Relaxed structures from a DFT study of the Ga vacancy at the Ga core of the 90° Shockley partial in GaAs (F-43m)

They can include metastable forms and reference structures, such as a clean host or a free molecule. Learned potentials proposed many of the starting structures, and made any amorphous part.

The defect in the dipole's cell (As288Ga287, charge +3), relaxed in r2SCAN:
575
Lattice="19.6274 -19.6999 0.0151 21.968 19.6999 -0.0305 0 0 16.0337" pbc="T T T"
As 15.689 -13.534 0.009
Ga 18.008 -12.707 0.01
Ga 24.931 -12.687 0.017
As 10.981 -10.274 0.017
As 17.969 -10.247 0.012
As 24.892 -10.242 0.009
Ga 13.306 -9.418 0.012
Ga 20.288 -9.43 0.01
Ga 27.188 -9.421 0.008
As 20.315 -6.972 0.014
As 27.201 -6.976 0.009
As 13.33 -6.934 0.011
Ga 22.633 -6.15 0.01
Ga 29.505 -6.181 0.025
Ga 15.679 -6.137 0.016
As 15.769 -3.671 0.031
As 22.742 -3.69 0.009
As 29.56 -3.727 0.014
Ga 18.134 -2.87 0.019
Ga 25.063 -2.859 0
As 18.394 -0.417 0.045
Ga 20.759 0.423 0.012
Ga 8.367 0.571 0.049
As 35.462 2.825 -0.003
As 21.097 2.867 0.007
As 14.197 2.969 0.021
Ga 16.542 3.702 0.008
Ga 23.443 3.707 -0.001
Ga 37.775 3.71 -0.02
As 30.598 6.092 0.026
As 16.663 6.152 0.012
As 23.568 6.162 0
Ga 32.939 6.937 -0.006
Ga 12.155 7.049 0.002
Ga 18.971 6.972 0.002
Ga 25.905 6.974 0
As 19.013 9.425 0.004
As 25.955 9.441 -0.006
As 12.145 9.464 -0.002
Ga 14.444 10.239 0.035
Ga 21.315 10.257 -0.008
Ga 28.286 10.26 0.003
As 21.291 12.717 -0.015
As 28.288 12.741 -0.017
Ga 16.703 13.48 -0.009
Ga 23.597 13.538 -0.023
Ga 13.699 0.568 0.067
Ga 30.582 3.608 0.081
Ga 9.955 3.877 0.117
As 14.415 12.672 0.072
Ga 31.876 -3.005 0.215
As 32.439 -0.617 0.72
As 34.737 -0.611 1.731
As 28.773 -0.471 1.948
Ga 24.277 0.427 1.937
Ga 39.324 0.436 1.945
As 22.038 19.281 1.939
As 17.014 -16.815 1.999
Ga 19.317 -15.982 2
As 19.187 -13.531 2.006
As 26.087 -13.521 2.007
Ga 14.474 -12.752 2.013
Ga 21.488 -12.709 2.006
As 14.464 -10.268 2.014
As 21.445 -10.256 2.008
As 28.314 -10.23 2.014
Ga 30.621 -9.474 2.015
Ga 9.812 -9.427 2.021
Ga 16.796 -9.433 2.017
Ga 23.746 -9.43 2.011
As 30.609 -7.054 2.015
As 16.825 -6.961 2.027
As 23.766 -6.979 2.01
As 9.825 -6.935 2.011
Ga 19.163 -6.152 2.018
Ga 26.069 -6.163 2.008
Ga 12.151 -6.059 2
As 5.057 -3.684 1.999
As 19.269 -3.689 2.026
As 26.154 -3.709 2.002
As 12.159 -3.565 1.991
Ga 35.115 -3.028 2.005
Ga 7.389 -2.861 1.998
Ga 21.611 -2.862 2.008
Ga 28.461 -2.925 2.015
Ga 14.558 -2.845 2.016
As 7.158 -0.385 1.966
As 21.904 -0.412 1.993
Ga 4.723 0.444 1.974
Ga 17.226 0.431 2.028
As 10.948 2.737 1.982
As 4.305 2.879 1.987
As 17.627 2.863 2.014
As 24.606 2.869 1.989
Ga 34.163 3.564 2.002
Ga 6.569 3.732 1.992
Ga 19.964 3.692 2.004
Ga 26.99 3.662 1.996
Ga 13.064 3.835 2.01
As 20.097 6.147 2.006
As 27.074 6.13 1.998
As 34.104 6.062 1.99
As 13.256 6.25 2.012
Ga 29.427 6.923 2.035
Ga 8.727 7.046 1.995
Ga 15.559 6.994 2.017
Ga 22.415 6.98 2.001
As 15.583 9.43 2.03
As 22.466 9.44 1.998
As 29.456 9.411 2.008
Ga 17.875 10.249 2.009
Ga 24.784 10.26 1.994
As 17.845 12.697 2.004
As 24.772 12.725 1.983
Ga 20.132 13.529 1.99
Ga 27.092 13.547 1.983
As 20.034 15.985 1.973
Ga 22.318 16.819 1.962
Ga 32.897 -6.282 2.12
As 14.784 -0.38 2.051
As 31.708 2.768 2.134
As 32.859 -3.855 2.242
Ga 31.025 0.397 2.448
As 10.994 -0.225 3.797
As 3.549 -0.425 3.943
As 38.113 -0.425 3.887
Ga 27.618 0.404 3.901
Ga 35.717 0.417 3.865
Ga 9.977 3.851 3.876
As 20.48 -16.823 3.999
Ga 22.764 -15.986 3.999
As 15.686 -13.544 4.01
As 22.64 -13.54 4.007
Ga 18.006 -12.716 4.007
Ga 24.926 -12.713 4.005
As 10.979 -10.285 4.021
As 17.972 -10.257 4.012
As 24.875 -10.27 4.012
Ga 13.299 -9.411 4.014
Ga 20.29 -9.437 4.011
Ga 27.16 -9.45 4.013
As 20.319 -6.979 4.014
As 27.156 -7.023 4.015
As 13.315 -6.919 4.008
Ga 29.467 -6.315 4.018
Ga 22.633 -6.153 4.011
Ga 8.641 -6.105 4.015
Ga 15.661 -6.11 4.027
As 29.456 -3.905 4.004
As 36.255 -3.756 4.026
As 22.738 -3.697 4.007
As 8.625 -3.614 4.009
As 15.727 -3.632 4.04
Ga 3.824 -2.889 3.992
Ga 18.107 -2.854 4.021
Ga 25.055 -2.873 4.002
Ga 10.976 -2.706 4.022
As 18.348 -0.4 4.041
As 25.308 -0.421 3.974
Ga 1.198 0.429 3.956
Ga 20.753 0.423 4.002
Ga 8.228 0.551 3.955
Ga 13.676 0.552 4.038
As 28.132 2.824 4.022
As 21.098 2.865 4
As 35.434 2.856 3.986
As 7.726 2.954 4
As 14.206 2.954 3.987
Ga 16.542 3.707 4.021
Ga 23.447 3.694 3.992
Ga 37.774 3.699 3.966
As 16.661 6.157 4.023
As 23.569 6.154 3.998
As 9.865 6.267 4.002
Ga 32.938 6.922 4.003
Ga 18.969 6.97 4.011
Ga 25.905 6.967 3.998
Ga 12.146 7.062 4.013
As 19.011 9.421 4.008
As 25.952 9.434 3.995
As 12.138 9.48 4.02
Ga 14.45 10.219 4.043
Ga 21.312 10.253 4.003
Ga 28.283 10.255 4.004
As 21.286 12.711 3.994
As 28.282 12.735 3.989
Ga 16.702 13.495 4.016
Ga 23.589 13.53 3.985
As 23.49 15.989 3.969
Ga 18.873 16.823 3.968
Ga 30.564 3.6 4.129
As 30.59 6.084 4.068
As 14.433 12.644 4.081
Ga 31.666 -3.031 4.245
As 31.141 -0.63 4.773
As 28.832 -0.616 5.76
As 34.797 -0.475 5.916
As 7.008 -0.403 5.902
Ga 4.641 0.437 5.935
Ga 39.28 0.424 5.9
As 22.017 19.283 5.912
As 16.985 -16.823 6.002
Ga 19.295 -15.991 5.999
As 19.173 -13.539 6.012
As 26.073 -13.514 6.012
Ga 14.514 -12.712 6.017
Ga 21.477 -12.716 6.009
As 21.435 -10.263 6.016
As 14.485 -10.243 6.012
As 28.311 -10.222 6.019
Ga 30.615 -9.452 6.039
Ga 9.811 -9.441 6.026
Ga 16.813 -9.425 6.014
Ga 23.735 -9.439 6.013
As 9.816 -6.951 6.019
As 16.841 -6.96 6.012
As 23.752 -6.99 6.017
As 30.608 -7.028 6.044
Ga 26.054 -6.189 6.02
Ga 12.148 -6.082 6.018
Ga 19.174 -6.148 6.015
As 5.016 -3.71 6.003
As 19.28 -3.689 6.008
As 26.115 -3.746 6.016
As 12.17 -3.583 6.013
Ga 28.417 -3.019 5.989
Ga 7.326 -2.872 5.984
Ga 21.619 -2.863 6.009
Ga 35.093 -2.936 6.013
As 21.893 -0.412 5.999
Ga 17.18 0.444 6.047
Ga 24.238 0.437 5.988
Ga 10.878 0.618 6.005
As 4.284 2.879 5.983
As 17.651 2.872 6.018
As 24.583 2.876 6.005
As 10.962 3.032 5.998
Ga 6.544 3.743 5.989
Ga 19.983 3.692 6.007
Ga 26.951 3.686 5.997
Ga 34.246 3.681 6.031
Ga 13.26 3.813 6.041
As 20.106 6.15 6.012
As 27.059 6.145 6.009
As 34.16 6.141 6.005
As 13.264 6.238 6.017
Ga 29.409 6.946 6.045
Ga 15.569 7 6.035
Ga 22.423 6.974 6.005
Ga 8.711 7.051 5.99
As 15.584 9.433 6.047
As 22.465 9.433 6.005
As 29.447 9.421 6.016
Ga 17.881 10.24 6.014
Ga 24.782 10.246 6.001
As 17.853 12.683 6.008
As 24.758 12.71 5.991
Ga 20.132 13.536 5.995
Ga 27.074 13.523 5.989
As 20.028 15.993 5.978
Ga 22.313 16.823 5.969
Ga 32.907 -6.271 6.095
Ga 14.56 -2.777 6.053
As 14.707 -0.302 6.14
As 31.912 2.822 6.147
As 32.876 -3.84 6.171
Ga 32.561 0.444 6.452
As 25.456 -0.415 7.932
Ga 27.864 0.42 7.894
Ga 35.958 0.391 7.872
As 20.461 -16.824 8.002
Ga 22.743 -15.985 7.995
As 15.692 -13.538 8.023
As 22.636 -13.534 8.012
Ga 18.01 -12.711 8.021
Ga 24.915 -12.681 8.001
As 10.98 -10.28 8.033
As 17.972 -10.251 8.021
As 24.886 -10.237 8.017
Ga 13.308 -9.43 8.019
Ga 20.289 -9.431 8.021
Ga 27.181 -9.412 8.021
As 20.317 -6.971 8.022
As 27.199 -6.969 8.027
As 13.338 -6.948 8.002
Ga 8.594 -6.178 8.021
Ga 29.505 -6.18 8.041
Ga 15.684 -6.138 8.014
Ga 22.634 -6.148 8.021
As 36.247 -3.78 8.002
As 8.517 -3.713 8.006
As 15.784 -3.67 8
As 22.742 -3.687 8.015
As 29.561 -3.726 8.032
Ga 3.822 -2.888 8.007
Ga 10.843 -2.884 7.981
Ga 18.148 -2.863 8.015
Ga 25.062 -2.856 8.012
As 10.169 -0.467 8.001
As 3.525 -0.424 7.952
As 18.414 -0.411 7.998
As 38.269 -0.429 7.95
Ga 1.158 0.423 7.963
Ga 20.769 0.425 7.992
Ga 7.907 0.476 7.977
As 35.464 2.823 8.013
As 7.657 2.921 7.999
As 21.104 2.868 8.015
As 28.165 2.854 7.98
As 14.368 3.024 8.046
Ga 23.445 3.703 8.01
Ga 37.778 3.706 7.995
Ga 16.649 3.777 8.037
Ga 9.877 3.868 7.993
As 30.595 6.089 8.043
As 16.711 6.207 8.036
As 23.565 6.156 8.014
As 9.844 6.277 7.997
Ga 32.938 6.932 8.011
Ga 12.147 7.041 8.017
Ga 19.007 7.005 8.022
Ga 25.899 6.961 8.016
As 19.027 9.449 8.022
As 25.94 9.422 8.011
As 12.139 9.458 8.019
Ga 28.267 10.228 8.02
Ga 21.325 10.268 8.01
As 21.29 12.724 8.002
As 28.244 12.695 8.002
Ga 16.703 13.481 8.007
Ga 23.592 13.536 7.995
As 23.488 15.995 7.981
Ga 18.874 16.806 7.988
Ga 30.579 3.606 8.097
Ga 14.441 10.238 8.051
As 14.414 12.672 8.09
Ga 31.878 -3.005 8.232
Ga 13.841 0.654 8.315
As 32.442 -0.617 8.739
Ga 11.646 0.725 9.464
As 34.743 -0.611 9.748
As 12.237 -3.593 9.938
Ga 24.28 0.429 9.946
As 17.013 -16.816 10.019
Ga 19.315 -15.983 10.018
As 19.185 -13.531 10.023
As 26.05 -13.488 10.008
Ga 14.477 -12.757 10.028
Ga 21.485 -12.708 10.02
As 14.468 -10.274 10.025
As 21.442 -10.254 10.024
As 28.306 -10.227 10.027
Ga 30.615 -9.473 10.031
Ga 9.816 -9.432 10.04
Ga 16.8 -9.439 10.026
Ga 23.742 -9.429 10.024
As 30.606 -7.053 10.032
As 16.833 -6.967 10.027
As 23.763 -6.976 10.025
As 9.832 -6.938 10.021
Ga 19.169 -6.152 10.027
Ga 26.065 -6.158 10.026
Ga 12.175 -6.09 9.992
As 5.016 -3.713 10.024
As 19.281 -3.689 10.025
As 26.148 -3.704 10.019
Ga 35.116 -3.029 10.023
Ga 7.34 -2.912 10.04
Ga 21.62 -2.858 10.018
Ga 28.457 -2.923 10.03
Ga 14.668 -2.835 10.011
As 28.766 -0.468 9.962
As 6.906 -0.446 9.99
As 21.911 -0.408 9.99
Ga 4.548 0.43 9.996
Ga 39.335 0.434 9.971
As 4.243 2.879 9.995
As 17.699 2.876 10.038
As 24.606 2.872 10.006
As 11.001 3.027 9.951
Ga 34.164 3.562 10.019
Ga 20.008 3.704 10.031
Ga 26.989 3.662 10.013
Ga 6.48 3.782 9.951
Ga 13.249 3.896 10.007
As 27.075 6.13 10.015
As 34.105 6.06 10.007
As 20.119 6.157 10.025
As 13.283 6.298 10.036
Ga 15.592 7.026 10.039
Ga 22.429 6.985 10.021
Ga 8.7 7.051 9.996
As 22.468 9.441 10.017
As 29.458 9.409 10.025
Ga 17.886 10.263 10.029
Ga 24.783 10.254 10.014
As 17.849 12.707 10.024
As 24.758 12.715 10.004
Ga 20.136 13.536 10.01
Ga 27.073 13.524 10.007
As 20.034 15.99 9.995
Ga 22.317 16.824 9.987
As 22.055 19.287 9.971
Ga 32.896 -6.283 10.137
As 15.132 -0.41 10.083
Ga 17.439 0.427 10.063
Ga 29.428 6.921 10.054
As 15.593 9.453 10.05
As 31.706 2.768 10.151
As 32.859 -3.854 10.26
Ga 31.02 0.398 10.463
As 11.551 -0.343 11.737
As 38.119 -0.423 11.911
Ga 27.612 0.405 11.919
Ga 35.72 0.418 11.884
As 20.472 -16.821 12.029
Ga 22.752 -15.981 12.03
As 15.687 -13.542 12.03
As 22.631 -13.536 12.031
Ga 18.008 -12.714 12.027
Ga 24.912 -12.703 12.03
As 10.983 -10.286 12.039
As 17.971 -10.253 12.031
As 24.869 -10.262 12.031
Ga 13.306 -9.419 12.026
Ga 20.289 -9.435 12.03
Ga 27.158 -9.45 12.032
As 20.315 -6.976 12.032
As 27.153 -7.023 12.032
As 13.331 -6.931 12.014
Ga 29.463 -6.313 12.034
Ga 22.631 -6.152 12.03
Ga 8.671 -6.077 12.025
Ga 15.682 -6.136 12.037
As 29.452 -3.903 12.02
As 36.254 -3.756 12.045
As 15.78 -3.668 12.042
As 22.733 -3.694 12.027
As 8.697 -3.563 12.011
Ga 3.822 -2.889 12.028
Ga 18.153 -2.862 12.037
Ga 25.051 -2.869 12.021
Ga 11.138 -2.797 11.98
As 3.542 -0.422 12.042
As 25.299 -0.416 11.994
Ga 1.19 0.43 12.017
Ga 13.972 0.436 12.046
Ga 20.835 0.423 12.04
Ga 7.622 0.653 11.984
As 28.13 2.825 12.041
As 14.261 2.9 11.996
As 21.124 2.871 12.034
As 35.436 2.857 12.005
As 7.616 3.038 11.981
Ga 16.572 3.705 12.029
Ga 23.464 3.702 12.02
Ga 37.777 3.701 11.987
Ga 9.909 3.836 11.956
As 16.677 6.156 12.039
As 23.581 6.161 12.021
As 9.844 6.258 11.991
Ga 32.939 6.921 12.021
Ga 18.982 6.973 12.027
Ga 25.915 6.975 12.018
Ga 12.136 7.059 12.032
As 19.017 9.424 12.027
As 25.963 9.445 12.015
As 12.128 9.477 12.036
Ga 21.317 10.256 12.022
Ga 28.296 10.269 12.022
As 21.288 12.713 12.014
As 28.304 12.755 12.005
Ga 16.7 13.494 12.036
Ga 23.59 13.531 12.009
As 23.489 15.99 11.995
Ga 18.872 16.824 11.99
As 18.48 -0.415 12.087
Ga 30.562 3.601 12.147
As 30.59 6.085 12.087
Ga 14.445 10.217 12.062
As 14.43 12.643 12.1
Ga 31.664 -3.031 12.261
As 31.136 -0.63 12.788
As 28.828 -0.616 13.777
Ga 10.98 0.689 13.797
As 34.792 -0.475 13.93
Ga 39.277 0.427 13.931
As 16.988 -16.82 14.026
Ga 19.299 -15.987 14.03
As 19.174 -13.534 14.036
As 26.071 -13.489 14.041
Ga 14.513 -12.707 14.037
Ga 21.478 -12.713 14.038
As 21.434 -10.26 14.038
As 14.483 -10.237 14.036
As 28.315 -10.23 14.033
Ga 9.817 -9.428 14.043
Ga 16.813 -9.424 14.038
Ga 23.736 -9.441 14.039
As 16.84 -6.961 14.043
As 23.75 -6.991 14.038
As 9.836 -6.933 14.032
Ga 19.174 -6.15 14.041
Ga 26.053 -6.191 14.039
Ga 12.177 -6.097 14.031
As 5.065 -3.683 14.017
As 19.282 -3.692 14.047
As 26.111 -3.746 14.034
As 12.238 -3.609 14.032
Ga 28.414 -3.019 14.006
Ga 7.398 -2.859 14.005
Ga 21.623 -2.863 14.038
Ga 35.09 -2.936 14.031
Ga 4.689 0.447 14.037
Ga 24.252 0.438 14.027
As 4.293 2.885 14.016
As 17.651 2.868 14.043
As 24.591 2.879 14.032
As 10.917 3.075 14.011
Ga 19.984 3.696 14.034
Ga 26.957 3.691 14.021
Ga 34.246 3.682 14.048
Ga 13.234 3.806 13.992
As 34.161 6.143 14.023
As 13.259 6.232 14.024
As 20.108 6.151 14.033
As 27.065 6.151 14.03
Ga 8.721 7.041 14.014
Ga 15.565 6.993 14.041
Ga 22.427 6.98 14.025
As 22.473 9.44 14.024
As 29.455 9.432 14.034
Ga 17.879 10.236 14.031
Ga 24.792 10.259 14.019
As 17.852 12.679 14.027
As 24.777 12.725 14.009
Ga 20.131 13.534 14.015
Ga 27.099 13.545 14.007
As 20.028 15.992 13.999
Ga 22.312 16.823 13.994
As 22.012 19.283 13.96
Ga 30.614 -9.449 14.058
As 30.606 -7.026 14.06
Ga 32.905 -6.271 14.113
Ga 14.628 -2.839 14.055
As 7.149 -0.375 14.099
As 14.891 -0.379 14.137
As 21.914 -0.413 14.057
Ga 17.3 0.43 14.077
Ga 6.537 3.779 14.052
Ga 29.413 6.953 14.064
As 15.582 9.428 14.063
As 32.873 -3.84 14.187
As 31.912 2.823 14.163
Ga 32.557 0.444 14.466
Ga 27.871 0.419 15.916
Ga 35.948 0.392 15.888
As 20.482 -16.818 16.028
Ga 22.77 -15.984 16.038
As 22.648 -13.533 16.037
Ga 8.649 -6.107 16.036
As 36.244 -3.781 16.018
As 8.629 -3.616 16.02
Ga 3.85 -2.884 16.023
Ga 10.978 -2.73 15.98
As 3.567 -0.418 16.021
As 25.466 -0.418 15.962
As 38.254 -0.432 15.967
As 10.95 -0.23 15.996
Ga 1.181 0.43 15.998
As 28.17 2.854 15.999
As 7.727 2.95 16.019
As 9.865 6.283 16.018
As 23.507 16 15.994
Ga 18.87 16.805 16.005
